Relaxed structures: P63/mmc La(0001) on Im-3m Mo(111)

4 cells of La(0001) on 3 of Mo(111), with [2-1-10] along [1-21]; the film is strained by +2.8% and +2.8% in the plane and −2.6% along its normal. The learned potential PET-MAD placed the film on the substrate, for up to three pairs of terminations. DFT then relaxed up to 6 Å on each side of the interface, with the rest of the substrate held and the rest of the film rigid, and the same atoms of each slab alone.

The interface (La16Mo39), relaxed in r2SCAN+rVV10:
55
Lattice="0 7.713 0 -6.6797 -3.8565 0 0 0 34.56" pbc="T T F"
Mo -4.448 -0.006 6.853
Mo -6.674 3.851 6.853
Mo -2.221 3.851 6.853
Mo -6.676 1.283 7.572
Mo -2.222 1.283 7.572
Mo -4.449 5.139 7.572
Mo -6.676 -1.289 8.297
Mo -4.45 2.567 8.297
Mo -2.223 6.424 8.297
Mo -4.45 -0.003 9.291
Mo -6.677 3.853 9.291
Mo -2.224 3.853 9.291
Mo -6.678 1.284 10.187
Mo -2.224 1.284 10.187
Mo -4.451 5.141 10.187
Mo -6.678 -1.287 11.079
Mo -4.452 2.57 11.079
Mo -2.225 6.426 11.079
Mo -4.453 0 12.034
Mo 0 0 12.034
Mo -2.227 3.857 12.034
Mo -4.459 -2.572 12.935
Mo -6.678 1.283 12.935
Mo -2.225 1.29 12.934
Mo -2.228 -1.284 13.846
Mo -4.454 2.573 13.832
Mo -0.002 2.571 13.829
Mo -4.454 0.004 14.721
Mo -2.229 3.856 14.718
Mo 0.001 7.712 14.72
Mo -4.473 -2.577 15.625
Mo -6.662 1.275 15.625
Mo -2.231 1.308 15.625
Mo -6.677 -1.287 16.515
Mo -2.226 -1.282 16.547
Mo -4.454 2.575 16.526
Mo -4.401 -0.024 17.316
Mo -0.058 -0.022 17.309
Mo -2.234 3.922 17.304
La -5.123 -2.927 19.092
La -6.04 0.905 19.067
La -2.201 2.075 19.097
La -2.256 -1.256 19.614
La -3.454 0.745 22.373
La -0.037 2.688 22.361
La -6.647 2.774 22.37
La -3.328 4.52 22.396
La -5.602 -3.124 25.315
La -2.263 -1.196 25.315
La -5.602 0.732 25.315
La -2.263 2.661 25.315
La -4.502 -1.187 28.021
La -1.163 0.742 28.021
La -4.502 2.67 28.021
La -1.163 4.598 28.021

The strained slab of P63/mmc La(0001) alone (La16), relaxed in r2SCAN+rVV10:
16
Lattice="0 7.713 0 -6.6797 -3.8565 0 0 0 21.6" pbc="T T F"
La -5.596 -3.008 6.478
La -2.256 -1.08 6.478
La -5.596 0.849 6.478
La -2.256 2.777 6.478
La -3.362 0.86 9.276
La -0.022 2.788 9.276
La -3.362 4.716 9.276
La -0.022 6.645 9.276
La -5.578 -3.017 12.334
La -2.238 -1.089 12.334
La -5.578 0.84 12.334
La -2.238 2.768 12.334
La -4.478 -1.079 15.04
La -1.138 0.849 15.04
La -4.478 2.777 15.04
La -1.138 4.705 15.04
